Relaxed structures: Ag3TeSe3Br

In Ag3TeSe3Br, a fraction x of the Br atoms was replaced by Cl. Every composition used one cell of 16 atoms with 2 of these sites, and the atoms and the lattice relaxed.

Ag3TeSe3Br (R3m), relaxed in HSE06 (VASP):
{"group": "R3m", "cell": {"a": 8.235, "c": 11.951}, "sites": [["Ag", "9b", 0.0531, 0.5265, 0.6631], ["Br", "3a", 0, 0, 0.309], ["Se", "9b", 0.0242, 0.5121, 0.4351], ["Te", "3a", 0, 0, 0.6663]]}

Ag3TeSe3Br (R3m), relaxed in PBEsol (VASP):
{"group": "R3m", "cell": {"a": 8.05, "c": 11.689}, "sites": [["Ag", "9b", 0.0657, 0.5329, 0.6605], ["Br", "3a", 0, 0, 0.3124], ["Se", "9b", 0.0187, 0.5094, 0.4385], ["Te", "3a", 0, 0, 0.6606]]}

Ag6Te2Se6BrCl (R3m), relaxed in PBEsol (VASP):
{"group": "R3m", "cell": {"a": 8.033, "c": 23.312}, "sites": [["Ag", "9b", 0.0435, 0.5218, 0.1677], ["Ag", "9b", 0.0687, 0.5343, 0.6715], ["Br", "3a", 0, 0, 0.3443], ["Cl", "3a", 0, 0, 0.8423], ["Se", "9b", 0.0154, 0.5077, 0.2801], ["Se", "9b", 0.0173, 0.5086, 0.7823], ["Te", "3a", 0, 0, 0.1712], ["Te", "3a", 0, 0, 0.6673]]}

Ag6Te2Se6BrCl (R3m), relaxed in r2SCAN (VASP):
{"group": "R3m", "cell": {"a": 8.133, "c": 23.734}, "sites": [["Ag", "9b", 0.0447, 0.5224, 0.168], ["Ag", "9b", 0.0679, 0.5339, 0.6717], ["Br", "3a", 0, 0, 0.3423], ["Cl", "3a", 0, 0, 0.841], ["Se", "9b", 0.0191, 0.5096, 0.2808], ["Se", "9b", 0.021, 0.5105, 0.783], ["Te", "3a", 0, 0, 0.1698], ["Te", "3a", 0, 0, 0.6663]]}

Ag3TeSe3Cl (R3m), relaxed in HSE06 (VASP):
{"group": "R3m", "cell": {"a": 8.172, "c": 11.946}, "sites": [["Ag", "9b", 0.0393, 0.5196, 0.6625], ["Cl", "3a", 0, 0, 0.311], ["Se", "9b", 0.02, 0.51, 0.4344], ["Te", "3a", 0, 0, 0.6683]]}

Ag3TeSe3Cl (R3m), relaxed in PBEsol (VASP):
{"group": "R3m", "cell": {"a": 8.01, "c": 11.638}, "sites": [["Ag", "9b", 0.0474, 0.5237, 0.6606], ["Cl", "3a", 0, 0, 0.315], ["Se", "9b", 0.0139, 0.5069, 0.4368], ["Te", "3a", 0, 0, 0.6627]]}

Ag3TeSe3Cl (R3m), relaxed in r2SCAN (VASP):
{"group": "R3m", "cell": {"a": 8.106, "c": 11.847}, "sites": [["Ag", "9b", 0.0479, 0.524, 0.6603], ["Cl", "3a", 0, 0, 0.3173], ["Se", "9b", 0.0179, 0.509, 0.4357], ["Te", "3a", 0, 0, 0.6648]]}
